Relaxed surfaces of AlInTi4MnCr (Pmm2)

Miller indices refer to the conventional cell with roughly a = 4.5 Å, b = 4.5 Å, c = 6.5 Å. A slab's termination, or an adsorbate's site, needn't be the most stable one. Unless it was free, the lattice is the bulk crystal's, which may come from another functional.

A (001) slab (2 Al, 2 Cr, 2 In, 2 Mn and 8 Ti atoms, net moment 2.2 μB), relaxed in r2SCAN with the first 8 atoms held:
16
Lattice="4.5398 0 0 0 4.5495 0 0 0 25.9461" pbc="T T F"
Al 0 0 10.571
Ti 2.27 2.275 10.584
Ti 2.27 0 12.141
Mn 0 2.275 12.109
Ti 0 0 13.805
In 2.27 2.275 13.807
Cr 2.27 0 15.503
Ti 0 2.275 15.486
In 2.27 2.275 7.29
Ti 0 0 7.44
Ti 0 2.275 8.945
Cr 2.27 0 9.059
Al 0 0 16.994
Ti 2.27 2.275 17.056
Mn 0 2.275 18.496
Ti 2.27 0 18.653

A (001) slab (2 Al, 2 Cr, 2 In, 2 Mn and 8 Ti atoms, net moment 2.5 μB), relaxed in r2SCAN with the first 8 atoms held:
16
Lattice="4.5398 0 0 0 4.5495 0 0 0 25.9304" pbc="T T F"
Mn 0 2.275 10.428
Ti 2.27 0 10.46
Ti 0 0 12.124
In 2.27 2.275 12.126
Cr 2.27 0 13.822
Ti 0 2.275 13.805
Al 0 0 15.345
Ti 2.27 2.275 15.358
Ti 0 2.275 7.321
Cr 2.27 0 7.419
Al 0 0 8.909
Ti 2.27 2.275 8.875
Mn 0 2.275 16.868
Ti 2.27 0 16.99
Ti 0 0 18.505
In 2.27 2.275 18.668

A (010) slab (3 Al, 3 Cr, 3 In, 3 Mn and 12 Ti atoms, net moment 2.7 μB), relaxed in r2SCAN with the first 8 atoms held:
24
Lattice="4.5398 0 0 0 6.4547 0 0 0 26.0738" pbc="T T F"
Ti 2.27 0.003 11.9
Mn 0 1.528 11.9
In 2.27 3.226 11.9
Ti 0 4.905 11.9
Ti 2.27 1.561 14.174
Ti 0 3.224 14.174
Cr 2.27 4.922 14.174
Al 0 6.445 14.174
In 2.27 3.245 7.201
Ti 2.27 0.053 7.409
Ti 0 4.929 7.368
Mn 0 1.62 7.59
Ti 2.27 1.584 9.575
Ti 0 3.297 9.632
Cr 2.27 4.937 9.611
Al 0 6.422 9.663
Mn 0 1.575 16.408
In 2.27 3.202 16.447
Ti 2.27 0.064 16.463
Ti 0 4.897 16.452
Ti 0 3.209 18.602
Cr 2.27 4.956 18.607
Al 0 0.054 18.659
Ti 2.27 1.576 18.819

A (100) slab (3 Al, 3 Cr, 3 In, 3 Mn and 12 Ti atoms, net moment 2.7 μB), relaxed in r2SCAN with the first 8 atoms held:
24
Lattice="4.5495 0 0 0 6.4547 0 0 0 26.0496" pbc="T T F"
Al 0 0.01 11.89
Ti 2.275 1.55 11.89
Ti 0 3.231 11.89
Mn 2.275 4.927 11.89
Cr 0 1.533 14.16
In 2.275 3.229 14.16
Ti 0 4.894 14.16
Ti 2.275 6.452 14.16
Ti 2.275 1.585 7.256
Al 0 0.03 7.369
Ti 0 3.258 7.414
Mn 2.275 5.006 7.478
Ti 2.275 0.06 9.614
Cr 0 1.577 9.645
In 2.275 3.207 9.618
Ti 0 4.896 9.609
Ti 0 3.293 16.422
Mn 2.275 4.932 16.442
Al 0 6.439 16.398
Ti 2.275 1.578 16.474
Cr 0 1.59 18.49
Ti 2.275 0.019 18.606
Ti 0 4.889 18.683
In 2.275 3.25 18.828

A (112) slab (5 Al, 5 Cr, 5 In, 5 Mn and 20 Ti atoms, net moment 4.6 μB), relaxed in r2SCAN with the first 8 atoms held:
40
Lattice="6.4272 0 0 0.0137 9.1089 0 0 0 23.9263" pbc="T T F"
Mn 1.61 2.216 11.904
Ti 4.824 2.24 11.927
Ti 3.214 0.002 11.967
In 0.007 4.553 11.964
Ti 3.22 4.552 11.962
Cr 1.617 6.889 12.022
Ti 4.831 6.877 12.01
Al 0.014 9.102 11.958
In 6.425 9.106 7.243
Ti 4.771 2.304 7.391
Ti 4.85 6.764 7.361
Ti 3.189 0.011 7.488
Ti 3.205 4.529 7.492
Al 6.405 4.529 7.48
Cr 1.61 2.312 7.605
Mn 1.488 6.759 7.565
Ti 1.638 4.504 9.649
Ti 1.571 0.032 9.681
Cr 4.823 0.052 9.727
Al 3.245 2.241 9.696
Ti 6.377 2.281 9.663
Mn 4.768 4.482 9.655
In 3.247 6.842 9.708
Ti 6.385 6.815 9.705
In 3.243 2.267 14.243
Ti 6.372 2.297 14.236
Al 3.243 6.855 14.2
Mn 4.825 9.059 14.197
Ti 1.644 4.603 14.276
Cr 4.767 4.621 14.278
Ti 6.367 6.826 14.251
Ti 1.572 9.086 14.252
Mn 1.589 6.812 16.282
Ti 3.214 0.015 16.399
Cr 1.51 2.339 16.406
Al 6.429 4.625 16.447
Ti 3.156 4.571 16.463
Ti 4.735 6.787 16.519
Ti 4.876 2.371 16.608
In 6.394 9.079 16.683

A (101) slab (3 Al, 3 Cr, 3 In, 3 Mn and 12 Ti atoms, net moment 2.3 μB), relaxed in r2SCAN with the first 8 atoms held:
24
Lattice="4.5495 0 0 0 7.8914 0 0 0 24.944" pbc="T T F"
Ti 2.275 1.268 11.131
Ti 0 5.309 11.063
Al 0 0.008 12.017
In 2.275 3.947 12.021
Mn 2.275 6.642 12.901
Cr 0 2.56 12.997
Ti 2.275 1.303 13.881
Ti 0 5.254 13.877
Ti 0 2.831 7.55
Ti 2.275 6.379 7.471
In 2.275 1.288 8.194
Al 0 5.332 8.414
Mn 2.275 4.002 9.084
Cr 0 7.867 9.267
Ti 0 2.646 10.136
Ti 2.275 6.565 10.085
Ti 2.275 3.918 14.942
Ti 0 7.873 14.855
Al 0 2.584 15.709
In 2.275 6.562 16.105
Mn 2.275 1.359 16.297
Cr 0 5.077 16.538
Ti 0 0.402 17.411
Ti 2.275 3.375 17.485

A (110) slab (4 Al, 4 Cr, 4 In, 4 Mn and 16 Ti atoms, net moment 3.7 μB), relaxed in r2SCAN with the first 16 atoms held:
32
Lattice="6.4272 0 0 0 6.4547 0 0 0 25.9475" pbc="T T F"
Mn 4.817 1.528 10.564
Ti 1.603 1.561 10.564
Cr 1.603 4.922 10.564
Ti 4.817 4.905 10.564
Ti 6.42 0.003 12.17
Ti 3.207 3.224 12.17
In 6.42 3.226 12.17
Al 3.207 6.445 12.17
Mn 1.597 1.528 13.777
Ti 4.81 1.561 13.777
Ti 1.597 4.905 13.777
Cr 4.81 4.922 13.777
Ti 3.2 0.003 15.384
In 3.2 3.226 15.384
Ti 6.413 3.224 15.384
Al 6.413 6.445 15.384
Ti 4.986 1.51 7.31
Ti 1.479 4.985 7.293
Mn 1.493 1.498 7.436
Cr 4.927 4.951 7.42
Ti 3.219 0.012 8.938
Ti 0.005 3.236 8.946
In 3.212 3.23 8.887
Al 6.425 6.442 9.053
Mn 4.841 1.566 16.984
Cr 1.57 4.913 16.994
Ti 1.549 1.586 17.054
Ti 4.85 4.86 17.056
Al 3.205 0.002 18.433
Ti 3.292 3.123 18.542
Ti 6.315 0.083 18.572
In 0.018 3.254 18.732

A (111) slab (4 Al, 4 Cr, 4 In, 4 Mn and 16 Ti atoms, net moment 4 μB), relaxed in r2SCAN with the first 12 atoms held:
32
Lattice="6.4272 0 0 -3.2067 7.2105 0 0 0 25.4686" pbc="T T F"
Ti -1.61 3.675 10.979
Cr 1.603 3.69 10.986
In -0.007 1.455 11.669
Ti 3.207 1.454 11.668
Mn -1.61 6.43 12.351
Ti 1.603 6.459 12.365
Ti -0.007 4.349 13.109
Al 3.207 4.337 13.104
Ti 1.597 2.242 13.856
Cr 4.81 2.258 13.863
In 3.2 0.023 14.546
Ti 6.413 0.022 14.545
Al 6.354 0.026 7.549
Ti 3.349 0.159 7.506
Ti 1.532 5.162 8.062
Cr -1.559 5.23 8.192
In 3.225 2.932 8.686
Ti -0.065 2.842 8.796
Ti 1.636 0.725 9.494
Mn 4.75 0.686 9.561
Ti 3.162 5.781 10.237
Al 0.018 5.784 10.259
Mn 1.599 5.007 15.231
Ti -1.671 5.062 15.297
Al -0.014 2.923 15.858
Ti 3.17 2.909 15.951
Cr 1.54 0.787 16.711
Ti 4.879 0.858 16.84
Ti 0.041 5.641 17.326
In 3.128 5.755 17.642
Mn 4.839 3.539 17.884
Ti 1.473 3.383 18.029
